Relaxed structures: Fm-3m Al(111) on P63/mmc Tb(10-10)

12 cells of Al(111) on 4 of Tb(10-10), with [10-1] along [0001]; the film is strained by +0.1% and −0.5% in the plane and +0.3% along its normal. The learned potential PET-MAD placed the film on the substrate, for up to three pairs of terminations. DFT then relaxed up to 6 Å on each side of the interface, with the rest of the substrate held and the rest of the film rigid, and the same atoms of each slab alone.

The interface (Al72Tb32), relaxed in r2SCAN+rVV10:
104
Lattice="0 5.6322 0 -14.5445 0 0 0 0 38.4" pbc="T T F"
Tb -12.741 4.223 7.071
Tb -9.105 4.223 7.071
Tb -5.469 4.223 7.071
Tb -1.833 4.223 7.071
Tb -10.924 1.403 8.158
Tb -7.287 1.403 8.158
Tb -3.651 1.403 8.158
Tb -0.015 1.403 8.158
Tb -10.916 4.223 10.129
Tb -7.28 4.223 10.129
Tb -3.643 4.223 10.129
Tb -0.007 4.223 10.129
Tb -12.729 1.405 11.204
Tb -9.093 1.405 11.204
Tb -5.457 1.405 11.204
Tb -1.821 1.405 11.204
Tb -12.734 4.243 13.359
Tb -9.097 4.222 13.421
Tb -5.462 4.205 13.361
Tb -1.825 4.226 13.423
Tb -14.517 1.439 14.303
Tb -10.946 1.438 14.296
Tb -7.246 1.377 14.304
Tb -3.675 1.379 14.297
Tb -7.273 4.123 16.582
Tb -3.656 4.114 16.559
Tb -10.929 4.343 16.552
Tb 0.001 4.332 16.578
Tb -9.096 1.421 17.141
Tb -1.825 1.403 17.138
Tb -5.462 1.279 17.397
Tb -12.73 1.546 17.395
Al -5.442 4.01 19.176
Al -12.714 4.45 19.169
Al -10.282 3.197 19.448
Al -0.562 3.125 19.491
Al -7.833 5.338 19.497
Al -3.01 5.267 19.455
Al -10.511 0.364 19.615
Al -0.361 0.357 19.553
Al -7.633 2.47 19.563
Al -3.234 2.471 19.609
Al -5.401 0.955 20.181
Al -12.682 1.879 20.18
Al -2.065 0.705 21.919
Al -9.338 2.172 21.925
Al -6.869 3.601 21.914
Al -2.041 3.568 21.89
Al -14.139 4.914 21.924
Al -9.314 4.939 21.903
Al -11.74 3.561 22.001
Al -4.464 4.943 22.019
Al -7.009 0.771 22.139
Al -14.28 2.111 22.14
Al -11.681 0.676 22.182
Al -4.414 2.197 22.176
Al -13.391 0.733 24.367
Al -8.543 0.733 24.367
Al -3.695 0.733 24.367
Al -10.967 2.141 24.367
Al -6.119 2.141 24.367
Al -1.27 2.141 24.367
Al -13.391 3.549 24.367
Al -8.543 3.549 24.367
Al -3.695 3.549 24.367
Al -10.967 4.957 24.367
Al -6.119 4.957 24.367
Al -1.27 4.957 24.367
Al -10.159 0.733 26.67
Al -5.311 0.733 26.67
Al -0.462 0.733 26.67
Al -12.583 2.141 26.67
Al -7.735 2.141 26.67
Al -2.886 2.141 26.67
Al -10.159 3.549 26.67
Al -5.311 3.549 26.67
Al -0.462 3.549 26.67
Al -12.583 4.957 26.67
Al -7.735 4.957 26.67
Al -2.886 4.957 26.67
Al -11.777 0.731 28.97
Al -6.929 0.731 28.97
Al -2.081 0.731 28.97
Al -14.201 2.139 28.97
Al -9.353 2.139 28.97
Al -4.505 2.139 28.97
Al -11.777 3.547 28.97
Al -6.929 3.547 28.97
Al -2.081 3.547 28.97
Al -14.201 4.955 28.97
Al -9.353 4.955 28.97
Al -4.505 4.955 28.97
Al -13.399 0.735 31.291
Al -8.551 0.735 31.291
Al -3.703 0.735 31.291
Al -10.975 2.143 31.291
Al -6.127 2.143 31.291
Al -1.279 2.143 31.291
Al -13.399 3.551 31.291
Al -8.551 3.551 31.291
Al -3.703 3.551 31.291
Al -10.975 4.959 31.291
Al -6.127 4.959 31.291
Al -1.279 4.959 31.291

The strained slab of Fm-3m Al(111) alone (Al72), relaxed in r2SCAN+rVV10:
72
Lattice="0 5.6322 0 -14.5445 0 0 0 0 25.6" pbc="T T F"
Al -10.143 0.733 7.028
Al -5.295 0.733 7.028
Al -0.447 0.733 7.028
Al -12.567 2.141 7.028
Al -7.719 2.141 7.028
Al -2.871 2.141 7.028
Al -10.143 3.549 7.028
Al -5.295 3.549 7.028
Al -0.447 3.549 7.028
Al -12.567 4.957 7.028
Al -7.719 4.957 7.028
Al -2.871 4.957 7.028
Al -11.763 0.74 9.349
Al -6.915 0.74 9.349
Al -2.067 0.74 9.349
Al -14.187 2.148 9.349
Al -9.339 2.148 9.349
Al -4.491 2.148 9.349
Al -11.763 3.556 9.349
Al -6.915 3.556 9.349
Al -2.067 3.556 9.349
Al -14.187 4.964 9.349
Al -9.339 4.964 9.349
Al -4.491 4.964 9.349
Al -13.388 0.744 11.648
Al -8.54 0.744 11.648
Al -3.692 0.744 11.648
Al -10.964 2.152 11.648
Al -6.116 2.152 11.648
Al -1.268 2.152 11.648
Al -13.388 3.56 11.648
Al -8.54 3.56 11.648
Al -3.692 3.56 11.648
Al -10.964 4.968 11.648
Al -6.116 4.968 11.648
Al -1.268 4.968 11.648
Al -10.156 0.744 13.951
Al -5.308 0.744 13.951
Al -0.46 0.744 13.951
Al -12.58 2.152 13.951
Al -7.732 2.152 13.951
Al -2.884 2.152 13.951
Al -10.156 3.56 13.951
Al -5.308 3.56 13.951
Al -0.46 3.56 13.951
Al -12.58 4.968 13.951
Al -7.732 4.968 13.951
Al -2.884 4.968 13.951
Al -11.774 0.742 16.251
Al -6.926 0.742 16.251
Al -2.078 0.742 16.251
Al -14.198 2.15 16.251
Al -9.35 2.15 16.251
Al -4.502 2.15 16.251
Al -11.774 3.558 16.251
Al -6.926 3.558 16.251
Al -2.078 3.558 16.251
Al -14.198 4.966 16.251
Al -9.35 4.966 16.251
Al -4.502 4.966 16.251
Al -13.397 0.746 18.572
Al -8.549 0.746 18.572
Al -3.7 0.746 18.572
Al -10.973 2.155 18.572
Al -6.125 2.155 18.572
Al -1.276 2.155 18.572
Al -13.397 3.562 18.572
Al -8.549 3.562 18.572
Al -3.7 3.562 18.572
Al -10.973 4.971 18.572
Al -6.125 4.971 18.572
Al -1.276 4.971 18.572
